Relaxed structures: amorphous SiO2/HfO2 with an oxide layer of 75% Sc and 25% Hg

Each slab has the added oxide between SiO2 below and HfO2 above. Learned potentials melted, quenched and relaxed it. DFT then relaxed only its middle, for up to 12 steps.

A slab (Hf24Hg2O107Sc6Si24), relaxed in r2SCAN:
163
Lattice="10.5 0 0 0 10.5 0 0 0 29" pbc="T T F"
O 3.835 1.949 5.399
O 5.42 7.312 5.398
O 4.566 9.791 5.481
O 4.214 4.76 5.646
O 7.179 9.641 5.559
O 2.009 0.063 5.833
O 2.869 7.014 5.937
O 0.617 8.298 5.89
O 9.753 10.49 5.891
Si 3.579 0.453 6.042
O 0.619 5.64 6.025
Si 5.799 8.831 5.964
Si 4.319 6.324 6.141
O 7.817 1.751 6.248
Si 3.627 3.347 6.245
Si 8.202 0.136 6.371
O 2.006 3.444 6.423
Si 0.658 9.84 6.387
O 9.778 3.491 6.533
Si 1.352 7.005 6.485
Si 0.667 4.243 6.855
Si 8.435 2.931 7.233
O 3.978 0.544 7.62
O 4.425 3.103 7.641
O 5.976 8.555 7.557
O 4.625 6.351 7.744
O 7.401 4.099 7.756
O 0.725 9.852 7.996
O 8.092 10.269 7.966
O 1.272 7.04 8.119
Si 4.677 1.736 8.479
O 0.771 4.534 8.454
O 8.822 2.155 8.6
Si 5.634 7.336 8.57
O 6.238 1.427 8.803
Si 7.788 0.97 9.014
O 6.863 6.361 9.02
Si 7.036 4.749 9.216
Si 0.871 5.955 9.233
Si 0.83 10.128 9.552
O 4.731 7.983 9.71
O 3.896 1.572 9.918
O 5.605 4.254 9.856
O 0.61 1.195 10.034
O 10.045 6.376 9.972
O 2.354 9.841 10.053
O 2.144 5.898 10.243
O 10.22 9.236 10.235
O 8.157 4.421 10.352
O 8.03 0.611 10.61
Si 3.313 0.38 10.855
Sc 9.296 7.814 11.053
Si 4.698 8.312 11.273
Si 5.35 4.155 11.466
O 4.414 9.898 11.539
Si 0.788 1.604 11.594
Si 2.789 5.994 11.678
O 6.169 7.889 11.758
O 3.825 4.724 11.867
O 2.36 1.089 12.025
O 5.412 2.679 12.033
O 0.889 3.106 12.049
Si 8.091 4.563 11.993
O 3.532 7.389 11.978
Si 8.54 0.252 12.132
O 6.508 5.088 12.188
O 10.162 0.704 12.439
O 9.213 5.727 12.434
O 0.293 7.723 12.525
O 8.661 9.175 12.458
O 1.667 5.55 12.828
O 8.218 3.268 12.879
Si 0.148 6.229 13.092
Sc 2.579 3.307 13.217
O 7.633 0.757 13.385
Sc 6.45 2.579 13.74
Hg 6.36 8.274 13.687
Sc 0.15 9.322 13.902
O 4.181 3.244 14.347
O 10.489 6.259 14.685
O 1.456 3.488 14.914
O 1.691 8.617 14.913
O 1.231 0.555 15.141
O 5.956 1.133 15.241
O 6.547 4.068 15.25
O 9.266 9.161 15.333
Hf 7.712 0.093 15.488
O 6.603 8.798 15.54
O 8.953 1.72 15.839
Si 2.096 9.822 15.913
Hf 0.368 2.185 16.044
Hf 1.056 5.228 15.966
Hf 4.693 3.781 16.172
O 3.674 10.024 16.186
O 9.992 4.121 16.409
Hg 8.409 7.453 16.36
O 3.146 5.213 16.453
Sc 7.98 3.752 16.667
O 3.531 2.193 16.863
Hf 5.063 0.691 16.989
O 6.168 2.691 17.253
O 1.405 9.748 17.375
O 7.037 10.419 17.431
O 7.605 5.88 17.47
O 1.137 6.128 17.77
O 0.997 2.521 17.933
O 4.436 4.138 18.439
O 8.398 2.806 18.452
Hf 3.152 5.739 18.47
O 4.69 6.9 18.638
Hf 3.014 2.493 18.84
O 4.717 1.381 18.974
O 9.789 8.331 19.013
Sc 8.137 9.825 19.145
O 9.846 0.527 19.237
Hf 6.463 6.314 19.173
Hf 0.895 9.724 19.249
Hf 6.434 2.604 19.253
Hf 10.085 2.717 19.448
Hf 0.11 6.539 19.456
O 9.939 4.677 19.571
O 2.271 4.343 19.726
O 7.316 7.962 19.748
O 2.054 0.927 19.778
O 6.968 4.484 19.835
O 1.812 7.777 19.753
O 7.292 0.946 19.898
O 0.713 2.684 21.423
O 5.959 2.7 21.422
O 0.717 6.187 21.424
O 5.962 6.189 21.422
O 0.71 9.692 21.418
O 5.96 9.687 21.415
O 3.237 2.693 21.621
O 8.487 2.693 21.617
O 3.24 6.191 21.618
O 8.492 6.187 21.611
O 3.237 9.692 21.61
O 8.484 9.689 21.621
Hf 2.122 0.941 21.904
Hf 7.375 0.941 21.903
Hf 2.124 4.442 21.909
Hf 7.371 4.442 21.907
Hf 2.125 7.942 21.901
Hf 7.373 7.936 21.903
Hf 4.708 2.693 23.008
Hf 9.958 2.688 23.005
Hf 4.71 6.192 23.007
Hf 9.957 6.187 23.005
Hf 4.708 9.691 22.998
Hf 9.96 9.688 23.003
O 0.751 0.936 23.377
O 3.561 0.94 23.429
O 6.001 0.943 23.37
O 8.811 0.942 23.431
O 0.751 4.437 23.379
O 3.561 4.445 23.439
O 6.002 4.444 23.382
O 8.81 4.442 23.433
O 0.752 7.943 23.371
O 3.561 7.945 23.428
O 6.002 7.942 23.374
O 8.811 7.934 23.431

A slab (Hf24Hg2O107Sc6Si24), relaxed in r2SCAN:
163
Lattice="10.5 0 0 0 10.5 0 0 0 29" pbc="T T F"
O 3.696 0.195 5.368
O 1.957 2.213 5.406
O 0.95 10.071 5.455
O 6.264 9.827 5.568
O 7.103 7.134 5.741
Si 2.177 0.62 5.828
O 6.562 4.452 5.836
O 9.173 5.46 5.832
O 8.821 9.131 5.751
O 1.336 4.87 5.922
O 0.394 7.495 6.083
Si 5.102 0.3 6.224
O 3.919 3.954 6.18
Si 7.304 8.705 6.196
Si 10.387 9.056 6.239
O 5.554 1.892 6.344
Si 2.313 3.588 6.272
Si 7.601 5.665 6.278
Si 0.138 5.901 6.433
Si 5.445 3.518 6.638
O 2.238 0.575 7.436
O 4.855 10.169 7.709
O 2.057 3.175 7.819
O 6.982 8.707 7.809
O 10.259 9.547 7.782
O 7.612 5.646 7.901
O 0.058 5.784 8.047
O 5.776 3.847 8.228
Si 1.889 1.726 8.504
O 4.657 7.613 8.614
Si 5.565 8.991 8.574
O 0.335 1.472 8.9
Si 6.919 4.729 9.032
O 3.027 5.725 8.962
Si 10.296 10.442 9.11
Si 1.386 5.769 9.263
O 2.882 1.213 9.651
Si 4.353 6.451 9.652
O 8.815 0.394 9.809
O 5.77 5.646 9.883
O 1.223 7.214 9.932
O 7.712 3.859 10.069
O 5.988 9.325 10.063
O 0.368 9.502 10.288
O 1.333 4.674 10.479
O 3.579 3.134 10.959
O 3.956 7.23 11.041
Si 0.381 8.052 10.994
Si 3.63 1.513 11.055
O 5.193 1.012 11.153
O 9.537 7.181 11.311
Si 8.683 0.897 11.378
Si 5.941 10.105 11.449
Si 2.379 4.023 11.598
Si 7.396 3.8 11.677
O 7.962 2.315 11.942
O 10.126 1.015 11.987
O 7.454 10.409 11.994
O 2.91 0.782 12.251
O 5.913 3.902 12.333
O 8.189 5.061 12.274
O 1.482 3.057 12.48
O 3.356 5.027 12.474
Si 4.46 7.652 12.519
O 0.991 8.307 12.46
O 5.205 9.096 12.507
Si 9.137 6.319 12.652
O 5.489 6.472 13.006
Si 4.878 4.912 13.104
Sc 1.233 0.998 13.205
O 10.383 5.644 13.441
O 3.225 7.647 13.625
Hg 10.311 3.52 13.742
O 8.493 7.328 13.747
Si 1.793 8.424 13.873
Hg 7.396 1.171 14.144
O 9.463 0.009 14.287
O 1.791 9.921 14.364
O 4.763 4.676 14.674
O 8.611 2.76 14.923
O 1.003 2.18 14.958
O 0.89 7.641 15.024
Hf 9.491 8.746 14.955
O 1.649 4.87 15.535
Sc 6.846 6.768 15.457
Sc 10.322 5.754 15.638
Sc 3.406 5.912 15.63
O 8.3 5.337 15.689
O 4.908 7.412 15.73
O 7.8 8.54 15.839
Sc 10.143 1.032 15.907
O 10.154 9.501 16.782
Hf 8.089 3.624 16.921
Hf 1.613 3.457 17.026
O 10.144 4.164 17.046
O 6.283 4.691 17.238
O 1.027 1.345 17.332
O 8.947 1.64 17.309
O 3.302 2.182 17.298
O 3.454 4.672 17.257
O 10.184 6.979 17.344
O 2.861 7.142 17.317
O 6.52 2.223 17.422
O 6.653 7.196 17.524
Hf 4.799 8.353 17.512
O 3.18 9.64 17.75
Hf 1.289 8.529 17.775
Hf 4.899 3.291 17.916
Sc 8.162 8.593 17.887
O 6.159 9.747 17.972
Hf 2.712 0.872 18.796
O 1.392 4.732 18.776
O 8.33 4.711 18.757
Hf 6.831 0.899 18.931
Hf 10.076 5.753 18.95
Hf 10.036 0.968 18.958
Hf 6.626 5.826 18.973
Hf 3.086 5.871 18.98
O 1.057 9.985 19.105
O 8.493 10.108 19.071
O 4.737 7.302 19.282
O 4.803 1.764 19.37
O 4.835 4.688 19.393
O 8.386 7.188 19.425
O 1.313 7.259 19.394
O 1.276 2.151 19.505
O 8.346 2.13 19.582
O 3.057 0.866 21.078
O 6.561 0.866 21.078
O 10.06 0.866 21.079
O 3.064 6.117 21.078
O 6.566 6.116 21.075
O 10.062 6.115 21.077
O 3.065 3.393 21.278
O 6.567 3.395 21.275
O 10.065 3.394 21.276
O 3.064 8.645 21.272
O 6.563 8.644 21.27
O 10.065 8.643 21.272
Hf 1.313 2.282 21.564
Hf 4.817 2.284 21.563
Hf 8.315 2.281 21.564
Hf 1.314 7.533 21.56
Hf 4.813 7.532 21.558
Hf 8.314 7.532 21.557
Hf 3.066 4.868 22.665
Hf 6.567 4.871 22.663
Hf 10.065 4.868 22.664
Hf 3.063 10.119 22.663
Hf 6.562 10.116 22.662
Hf 10.062 10.118 22.663
O 1.311 0.913 23.037
O 4.811 0.914 23.034
O 8.312 0.915 23.039
O 1.315 6.163 23.033
O 4.817 6.164 23.032
O 8.314 6.167 23.035
O 1.314 3.722 23.092
O 4.818 3.724 23.089
O 8.315 3.725 23.089
O 1.313 8.973 23.085
O 4.814 8.972 23.086
O 8.311 8.973 23.082

A slab (Hf24Hg2O107Sc6Si24), relaxed in r2SCAN:
163
Lattice="10.5 0 0 0 10.5 0 0 0 29" pbc="T T F"
O 8.274 3.358 5.317
O 6.327 1.685 5.398
O 5.627 4.313 5.632
O 10.084 5.055 5.726
O 4.597 10.316 5.758
O 1.891 0.118 5.857
Si 6.782 3.162 5.889
O 0.167 2.249 6.032
Si 9.652 3.538 6.173
O 1.067 7.062 6.179
O 9.02 7.674 6.199
O 9.786 10.264 6.158
Si 5.993 0.391 6.326
O 7.184 9.766 6.261
O 3.271 8.268 6.398
O 3.303 5.57 6.474
Si 10.114 6.482 6.537
Si 3.222 9.884 6.479
Si 0.534 0.724 6.561
Si 8.67 9.215 6.689
Si 4.653 4.762 6.898
Si 2.508 6.942 6.891
O 6.888 3.154 7.517
O 4.352 3.371 7.735
O 9.363 3.619 7.756
O 5.704 0.952 7.85
O 5.41 5.811 7.864
O 3.261 10.345 8.031
O 9.987 6.098 8.129
O 0.81 0.624 8.19
Si 5.638 2.513 8.323
O 8.748 9.251 8.31
O 2.224 7.022 8.483
Si 9.175 4.836 8.795
O 6.569 7.898 8.808
Si 2.168 0.381 9.08
O 7.698 5.417 9.059
Si 6.348 6.304 9.064
Si 7.818 8.696 9.518
O 2.024 4.617 9.686
O 2.359 1.865 9.816
Si 2.364 6.208 9.837
O 5.811 2.739 9.872
O 9.617 4.203 10.232
O 3.896 6.205 10.247
O 1.836 9.777 10.214
O 8.74 7.715 10.417
O 7.145 9.846 10.485
Si 2.271 3.285 10.623
O 6.179 6.301 10.715
O 1.667 7.154 10.922
O 4.838 8.64 10.948
Si 5.177 2.449 11.326
Si 4.841 7.029 11.253
O 5.03 0.817 11.368
O 3.732 3.313 11.387
Si 1.58 8.713 11.428
Si 5.803 9.881 11.411
O 1.104 3.568 11.767
Si 10.102 4.359 11.773
Si 9.463 7.478 11.856
O 10.085 5.973 12.021
O 0.055 8.686 11.994
O 6.034 3.174 12.445
O 2.626 9.033 12.59
O 4.448 6.748 12.783
O 8.371 7.668 13.019
O 6.05 9.541 12.986
O 9.389 3.652 13.076
Sc 4.7 4.53 13.389
Hf 4.058 8.687 13.919
O 6.496 5.056 13.99
O 3.816 2.868 14.115
Hf 7.486 8.76 14.317
Sc 7.521 3.281 14.358
Hg 0.735 3.701 14.506
O 3.917 0.162 14.715
O 6.2 1.823 14.745
O 8.665 10.199 14.814
Si 4.62 1.696 14.89
O 5.69 7.942 14.982
O 2.932 7.674 15.134
O 4.34 5.45 15.446
O 1.613 5.373 15.461
Hf 6.331 6.047 15.72
O 0.905 1.925 15.925
Si 2.925 6.202 15.851
O 8.569 2.22 15.969
O 7.926 7.518 15.992
Hf 9.747 0.568 16.192
O 7.474 4.447 16.185
O 0.866 9.788 16.224
Sc 2.515 0.463 16.394
O 4.212 1.855 16.485
O 2.999 6.636 17.453
Hg 0.881 8.156 17.509
O 9.075 9.656 17.642
Hf 7.981 3.114 17.68
O 6.026 6.642 17.744
O 3.1 9.559 17.712
Sc 0.88 3.022 17.812
O 9.678 4.248 17.814
O 2.609 4.13 17.889
Hf 7.683 8.157 17.889
O 6.054 9.323 17.874
O 5.94 3.743 18.076
O 2.253 1.568 18.242
O 9.941 1.611 18.193
Hf 4.105 2.811 18.24
Sc 4.394 8.074 18.226
O 7.49 1.386 18.871
O 0.777 6.639 18.98
O 8.201 6.74 19.152
Hf 2.575 5.54 19.326
Hf 9.436 0.13 19.411
Hf 5.992 5.321 19.384
Hf 9.662 5.4 19.446
Sc 2.727 0.032 19.457
Hf 6.071 0.112 19.452
O 4.502 1.335 19.48
O 4.308 6.597 19.647
O 7.852 4.224 19.815
O 0.735 9.767 19.791
O 4.266 4.141 19.907
O 0.873 4.172 19.894
O 4.383 9.292 19.941
O 7.809 9.394 19.902
O 2.573 0.091 21.537
O 6.074 0.094 21.539
O 9.565 0.095 21.538
O 2.573 5.342 21.542
O 6.075 5.346 21.543
O 9.566 5.346 21.544
O 2.576 2.815 21.733
O 6.078 2.818 21.738
O 9.576 2.819 21.736
O 2.576 8.065 21.735
O 6.076 8.067 21.739
O 9.575 8.068 21.736
Hf 0.826 3.931 22.024
Hf 4.327 3.931 22.024
Hf 7.826 3.936 22.027
Hf 0.826 9.179 22.02
Hf 4.328 9.18 22.021
Hf 7.825 9.184 22.024
Hf 2.576 1.343 23.12
Hf 6.077 1.345 23.124
Hf 9.575 1.346 23.123
Hf 2.576 6.594 23.125
Hf 6.077 6.595 23.128
Hf 9.574 6.596 23.128
O 0.824 0.05 23.49
O 4.325 0.049 23.493
O 7.824 0.051 23.5
O 0.827 2.491 23.549
O 0.825 5.3 23.495
O 4.326 5.3 23.498
O 7.824 5.302 23.506
O 4.325 2.49 23.55
O 7.827 2.492 23.551
O 0.827 7.742 23.55
O 4.325 7.742 23.552
O 7.827 7.744 23.553

A slab (Hf24Hg2O107Sc6Si24), relaxed in r2SCAN:
163
Lattice="10.5 0 0 0 10.5 0 0 0 29" pbc="T T F"
O 8.019 7.15 5.292
O 6.321 9.27 5.397
O 5.318 6.712 5.543
O 8.17 0.663 5.747
O 4.869 4.063 5.684
O 5.598 1.404 5.919
O 0.346 6.641 5.939
Si 6.573 7.713 5.87
O 3.066 2.214 6.097
Si 6.651 0.181 6.184
O 2.818 5.676 6.19
O 0.367 1.914 6.335
Si 4.449 5.534 6.284
Si 9.285 6.987 6.33
Si 4.62 2.615 6.417
O 8.524 3.012 6.516
Si 9.27 1.555 6.612
O 1.88 10.378 6.662
Si 1.857 1.486 6.894
Si 1.638 6.504 6.941
O 9.398 8.479 6.983
O 8.886 5.684 7.213
O 2.342 7.92 7.261
O 6.735 7.722 7.49
Si 8.494 4.187 7.629
O 6.513 10.289 7.782
O 9.37 0.597 7.935
O 4.791 5.529 7.88
Si 1.972 9.331 7.896
O 4.869 2.918 8.018
Si 9.541 9.507 8.239
O 7.057 4.287 8.329
O 1.124 5.967 8.407
O 2.27 1.735 8.482
Si 6.81 8.898 8.6
O 9.59 3.572 8.657
Si 5.484 4.293 8.674
O 0.569 9.319 8.732
O 3.149 9.835 8.888
O 8.318 9.053 9.226
Si 2.859 0.758 9.631
O 5.702 8.577 9.724
Si 1.556 5.685 9.942
O 3.148 5.682 10.113
Si 9.927 3.702 10.251
O 0.963 4.231 10.347
O 5.375 4.436 10.261
O 4.199 1.072 10.495
O 1.642 0.684 10.696
O 1.002 6.892 10.895
O 3.201 8.391 11.014
O 9.694 2.295 11.073
O 9.065 4.807 11.111
Si 4.833 8.295 11.053
Si 4.348 5.334 11.156
O 5.087 6.765 11.56
Si 1.905 7.833 11.853
Si 4.564 0.582 12.018
O 5.201 9.565 12.049
Si 1.613 0.233 12.233
O 3.827 4.459 12.358
O 1.14 9.192 12.351
Si 9.883 2.182 12.706
Si 9.267 4.93 12.741
O 3.114 0.509 12.834
O 5.444 1.673 12.775
O 0.59 1.159 13.064
O 10.3 3.689 13.163
O 2.367 6.997 13.163
O 7.868 4.54 13.531
O 9.685 6.272 13.456
O 8.58 1.72 13.564
Sc 6.763 2.861 13.683
Sc 3.525 3.328 13.913
O 7.168 7.557 14.036
Hg 3.761 7.849 14.249
O 5.306 3.933 14.634
Sc 8.332 6.184 14.973
O 2.209 4.047 15.06
Hg 10.429 8.975 15.11
Si 6.766 8.527 15.21
O 7.146 10.099 15.236
O 4.109 1.808 15.307
O 5.114 8.801 15.351
Sc 8.549 1.028 15.62
O 6.854 2.113 15.709
Sc 5.28 0.36 15.98
O 3.233 0.902 16.045
Sc 0.761 4.024 16.216
O 9.955 2.307 16.299
O 10.024 5.739 16.293
O 7.037 5.285 16.379
Hf 5.864 3.711 16.526
O 7.433 7.838 16.535
O 8.74 0.278 17.662
O 1.573 2.694 17.842
O 4.616 2.745 17.782
O 4.858 5.284 17.845
O 4.872 0.061 17.902
O 1.596 5.265 17.89
O 1.615 7.82 17.877
O 1.471 0.132 17.968
Hf 6.591 6.626 17.966
O 4.867 7.806 17.966
Hf 10.383 1.428 18.105
Hf 10.424 6.578 18.087
Hf 3.203 1.376 18.252
O 8.489 6.005 18.447
Hf 3.238 6.734 18.406
O 6.9 3.401 18.589
O 10.008 8.331 19.149
O 9.99 3.057 19.27
O 6.942 8.264 19.256
Hf 1.429 9.258 19.428
Hf 5.075 9.313 19.444
Hf 8.39 9.669 19.398
Hf 1.497 3.989 19.491
Hf 4.937 3.983 19.458
Hf 8.378 4.348 19.502
O 3.199 2.845 19.805
O 3.199 8.145 19.815
O 3.21 0.147 19.91
O 10.219 0.275 19.927
O 3.236 5.377 19.929
O 10.439 5.485 19.902
O 6.689 0.176 19.982
O 6.527 5.449 19.971
O 1.456 4.273 21.587
O 4.951 4.275 21.589
O 8.46 4.277 21.589
O 1.451 9.524 21.581
O 4.961 9.526 21.582
O 8.455 9.527 21.582
O 1.459 1.553 21.77
O 4.954 1.553 21.775
O 8.457 1.553 21.775
O 1.456 6.799 21.779
O 4.956 6.801 21.777
O 8.454 6.802 21.777
Hf 3.205 0.435 22.061
Hf 6.705 0.436 22.063
Hf 10.207 0.434 22.062
Hf 3.205 5.682 22.072
Hf 6.704 5.685 22.069
Hf 10.205 5.683 22.072
Hf 1.458 3.017 23.168
Hf 4.955 3.018 23.17
Hf 8.459 3.018 23.168
Hf 1.456 8.268 23.166
Hf 4.957 8.27 23.166
Hf 8.455 8.273 23.167
O 3.201 4.309 23.545
O 6.706 4.312 23.54
O 10.21 4.311 23.546
O 3.203 9.559 23.529
O 6.707 9.565 23.538
O 10.205 9.563 23.537
O 3.205 1.865 23.595
O 6.705 1.871 23.591
O 10.209 1.868 23.588
O 3.208 7.119 23.598
O 6.704 7.122 23.595
O 10.204 7.121 23.595

A slab (Hf24Hg2O107Sc6Si24), relaxed in r2SCAN:
163
Lattice="10.5 0 0 0 10.5 0 0 0 29" pbc="T T F"
O 5.676 0.878 5.247
O 5.989 3.707 5.38
O 4.788 8.552 5.463
O 7.83 5.786 5.655
O 5.156 6.067 6.01
Si 5.959 2.256 6.13
O -0.001 6.681 6.102
O 2.629 6.923 6.142
Si 5.198 10.013 6.066
Si 6.423 5.077 6.156
Si 4.192 7.309 6.369
O 2.158 2.069 6.524
O 1.403 4.589 6.519
Si 8.938 6.659 6.51
O 8.448 8.192 6.503
O 8.978 0.225 6.738
O 3.774 10.405 6.736
O 7.445 2.252 6.753
Si 1.363 6.176 6.842
O 10.113 2.678 7.045
O 6.44 9.789 7.088
O 4.737 2.256 7.23
Si 1.163 3.161 7.206
Si 3.377 1.341 7.32
Si 8.029 9.513 7.296
Si 8.837 1.728 7.35
O 6.666 4.734 7.75
O 8.926 6.031 8.02
O 4.245 7.67 7.967
O 1.363 6.406 8.47
O 6.693 7.176 8.591
Si 7.486 5.762 8.704
O 2.813 1.052 8.817
O 1.645 3.34 8.761
O 8.263 9.516 8.906
O 8.643 1.626 8.958
Si 5.213 7.354 9.207
Si 2.452 2.349 9.764
O 10.441 8.157 9.818
Si 8.592 0.321 9.948
O 4.816 5.901 9.916
Si 1.091 7.028 9.897
O 3.687 3.34 10.184
O 5.335 8.582 10.203
O 7.76 5.603 10.323
O 2.495 7.5 10.574
O 9.987 0.391 10.75
Si 4.26 4.673 10.884
O 0.343 5.939 10.858
Sc 9.279 7.033 10.871
O 1.699 1.719 11.025
O 7.526 0.452 11.183
Si 5.097 8.999 11.73
O 4.326 10.41 11.735
Si 0.708 0.665 11.778
O 3.135 5.372 11.879
O 5.38 4.239 11.961
O 1.241 9.628 12.003
Hg 6.726 6.029 12.147
Si 2.887 6.979 12.065
O 4.283 7.764 12.416
O 6.51 9.082 12.546
O 9.678 7.854 12.697
Si 7.226 0.085 12.78
Si 0.623 8.57 13.049
Si 4.377 0.828 13.094
O 3.681 2.279 13.097
O 1.753 7.39 13.138
O 0.546 1.226 13.283
O 5.979 0.983 13.364
O 8.432 0.126 13.831
Sc 4.257 4.144 13.792
O 3.34 0.102 14.106
O 6.271 6.511 14.157
O 3.713 6.105 14.454
O 0.362 9.174 14.518
O 2.43 3.92 14.575
Hf 2.216 1.943 14.73
Hg 9.116 7.299 14.7
Si 4.913 7.012 15.038
Hf 9.987 0.606 15.203
O 0.158 2.59 15.291
O 8.371 3.876 15.282
O 5.363 3.808 15.375
O 0.186 5.297 15.435
O 4.504 8.512 15.491
Sc 2.53 9.351 15.496
Si 9.898 3.95 15.793
Sc 6.884 5.082 15.818
Sc 2.155 5.493 15.764
O 1.364 0.438 15.872
O 3.567 1.878 16.186
O 1.876 7.528 16.155
O 8.101 6.834 16.364
O 5.323 6.465 16.515
O 9.377 0.82 17.156
Hf 4.771 2.92 17.247
O 3.147 4.416 17.305
O 9.761 3.818 17.449
O 6.365 1.6 17.477
O 6.686 4.154 17.582
O 6.483 9.333 17.632
O 2.966 9.441 17.579
Sc 8.153 2.436 17.844
Hf 4.765 8.147 17.762
O 9.977 8.759 17.769
Hf 1.378 7.942 18.048
Hf 8.027 7.943 18.101
O 0.924 6.072 18.431
O 3.275 7.034 18.679
O 6.188 7.065 18.799
Hf 9.865 0.036 18.986
O 1.064 1.094 18.975
O 4.396 1.433 18.96
Hf 6.259 0.281 19.077
Hf 2.86 5.121 19.128
O 8.554 6.266 19.062
Hf 2.817 0.226 19.212
Hf 10.008 4.831 19.181
Hf 6.659 5.21 19.262
O 8.152 1.175 19.376
O 4.748 4.27 19.501
O 4.699 9.36 19.582
O 8.221 3.815 19.655
O 1.275 3.951 19.723
O 1.26 9.155 19.686
O 8.239 9.172 19.686
O 2.971 5.159 21.3
O 6.469 5.162 21.299
O 9.963 5.163 21.3
O 2.97 10.409 21.301
O 6.47 10.413 21.301
O 9.963 10.414 21.302
O 2.975 2.633 21.492
O 6.475 2.636 21.497
O 9.975 2.637 21.498
O 2.976 7.884 21.493
O 6.476 7.886 21.498
O 9.974 7.888 21.498
Hf 1.225 3.75 21.784
Hf 4.725 3.751 21.784
Hf 8.223 3.753 21.787
Hf 1.225 9 21.785
Hf 4.726 9 21.786
Hf 8.224 9.003 21.789
Hf 2.975 1.164 22.884
Hf 6.475 1.165 22.887
Hf 9.974 1.167 22.887
Hf 2.975 6.413 22.883
Hf 6.475 6.413 22.886
Hf 9.974 6.416 22.886
O 1.227 2.312 23.311
O 4.723 2.312 23.311
O 8.226 2.315 23.313
O 1.222 5.12 23.252
O 4.724 5.119 23.256
O 8.22 5.123 23.259
O 1.227 7.561 23.31
O 4.724 7.561 23.311
O 8.226 7.564 23.313
O 1.222 10.371 23.254
O 4.725 10.37 23.257
O 8.22 10.374 23.261

A slab (Hf24Hg2O107Sc6Si24), relaxed in r2SCAN:
163
Lattice="10.5 0 0 0 10.5 0 0 0 29" pbc="T T F"
O 8.543 4.627 5.443
O 1.223 1.496 5.475
O 0.797 4.043 5.467
O 10.306 6.548 5.465
O 5.775 4.204 5.704
O 3.434 2.932 5.759
O 0.224 9.252 5.803
Si 10.056 5 5.948
Si 1.808 2.898 6.083
Si 1.114 0.074 6.256
Si 7.151 4.893 6.267
O 6.842 6.506 6.3
O 2.092 7.518 6.296
Si 0.482 7.724 6.348
O 2.669 10.062 6.309
O 4.549 8.046 6.605
Si 4.738 3.371 6.662
Si 3.081 8.616 6.943
Si 5.918 7.465 7.237
O 5.706 2.26 7.432
O 0.391 0.531 7.624
O 10.038 4.964 7.579
O 1.788 3.089 7.721
O 7.397 4.171 7.714
O 6.677 8.809 7.718
O 8.363 1.619 7.809
O 4.088 4.281 7.858
O 0.072 7.45 7.923
Si 7.131 2.637 8.199
Si 9.507 0.617 8.431
O 5.611 6.534 8.529
O 2.691 8.867 8.509
O 8.942 9.605 8.536
Si 2.647 4.184 8.593
O 1.87 5.605 8.583
Si 0.286 5.98 8.604
Si 7.537 9.067 9.064
O 7.752 7.578 9.729
O 6.95 2.689 9.777
O 9.677 1.021 9.982
Si 6.392 6.693 9.96
O 3.002 3.621 10.058
Si 2.605 9.259 10.072
O 6.692 9.961 10.136
O 10.328 6.079 10.169
O 4.035 10.002 10.366
O 1.271 10.124 10.414
O 6.835 5.287 10.631
O 5.484 7.733 10.844
O 2.606 7.847 10.821
Si 6.815 3.697 11.017
Si 5.399 9.378 10.96
Si 10.42 0.162 11.173
Si 3.757 3.978 11.456
O 5.326 3.441 11.62
O 3.85 5.593 11.553
O 0.03 4.15 11.802
Si 0.039 5.783 11.775
O 8.096 3.24 11.961
Si 2.955 6.855 12.024
O 9.567 9.551 11.981
O 0.115 1.534 12.142
Si 9.69 2.902 12.364
O 1.458 6.298 12.392
O 5.48 9.69 12.547
O 2.923 3.296 12.604
O 9.364 6.35 12.8
O 2.461 10.2 12.758
O 3.819 7.634 13.174
Sc 8.563 8.256 13.239
Sc 2.309 1.552 13.269
Si 5.083 8.571 13.692
O 6.506 7.758 13.879
O 9.627 2.999 13.969
O 6.627 4.746 14.434
Hg 1.854 9.308 14.416
Hg 5.23 3.311 14.5
Sc 8.557 4.691 14.531
O 3.889 1.842 14.706
O 1.199 1.464 14.937
O 9.107 8.578 15.061
O 4.607 9.239 15.106
O 1.574 6.594 15.349
O 8.511 0.63 15.49
O 4.277 5.874 15.545
Sc 6.277 6.501 15.693
Hf 9.933 1.919 15.815
O 8.467 6.117 15.893
O 2.06 4.19 16.021
Si 2.741 5.693 15.986
Sc 10.328 7.26 16.108
Sc 2.637 2.194 16.22
O 8.899 3.594 16.249
O 1.144 8.933 16.259
O 6.627 8.422 16.66
Hf 8.304 9.654 16.771
Hf 5.034 9.589 17.066
O 0.848 2.376 17.357
O 6.424 5.536 17.439
O 3.054 0.458 17.511
O 6.612 0.289 17.637
O 10.395 5.821 17.648
O 9.986 0.399 17.658
O 2.806 5.823 17.687
O 3.609 3.148 17.778
Hf 8.352 4.835 17.805
O 9.523 8.309 17.859
Hf 1.302 9.868 17.961
Hf 1.262 4.286 18.144
O 4.072 8.355 18.205
O 6.979 3.301 18.392
Hf 5.132 4.345 18.449
O 9.741 3.631 18.824
O 1.429 8.288 19.162
Hf 6.583 1.547 19.338
Hf 10.276 1.82 19.324
Hf 3.12 7.039 19.317
Hf 10.183 7.017 19.336
Hf 3.284 1.791 19.365
O 8.558 5.899 19.619
O 4.871 0.423 19.739
O 1.434 0.519 19.722
O 1.653 3.048 19.667
O 8.451 0.891 19.791
O 4.972 2.914 19.832
O 4.655 5.735 19.753
O 1.363 5.784 19.793
O 3.171 1.729 21.443
O 6.676 1.729 21.443
O 10.164 1.733 21.448
O 3.18 6.984 21.449
O 6.675 6.982 21.452
O 10.174 6.985 21.457
O 3.175 4.456 21.634
O 6.674 4.455 21.643
O 10.171 4.459 21.646
O 3.171 9.704 21.642
O 6.674 9.701 21.645
O 10.17 9.704 21.649
Hf 1.42 0.321 21.932
Hf 4.923 0.318 21.926
Hf 8.42 0.322 21.933
Hf 1.425 5.575 21.933
Hf 4.925 5.573 21.931
Hf 8.422 5.574 21.939
Hf 3.173 2.986 23.025
Hf 6.671 2.982 23.029
Hf 10.17 2.986 23.033
Hf 3.173 8.235 23.035
Hf 6.672 8.234 23.039
Hf 10.172 8.238 23.042
O 1.42 1.694 23.399
O 4.923 1.69 23.395
O 8.418 1.691 23.406
O 1.431 6.943 23.407
O 4.923 6.94 23.408
O 8.421 6.942 23.414
O 1.425 4.135 23.455
O 4.919 4.132 23.456
O 8.42 4.133 23.463
O 1.422 9.386 23.463
O 4.922 9.384 23.459
O 8.42 9.385 23.467
